Relaxed structures: Ca3CTe

In Ca3CTe, every Te atom was replaced by S or Se. Each began in the structure of Ca3CTe, and the atoms and the lattice relaxed within its symmetry.

Ca3CS (Pm-3m), unstable to distortion according to a learned potential, relaxed in PBEsol (GPAW):
{"group": "Pm-3m", "cell": {"a": 4.85}, "sites": [["C", "1a", 0, 0, 0], ["Ca", "3d", 0, 0, 0.5], ["S", "1b", 0.5, 0.5, 0.5]]}

Ca3CSe (Pm-3m), held on the lattice of Ca3CTe, relaxed in PBEsol (GPAW):
{"group": "Pm-3m", "cell": {"a": 4.959}, "sites": [["C", "1a", 0, 0, 0], ["Ca", "3d", 0, 0, 0.5], ["Se", "1b", 0.5, 0.5, 0.5]]}
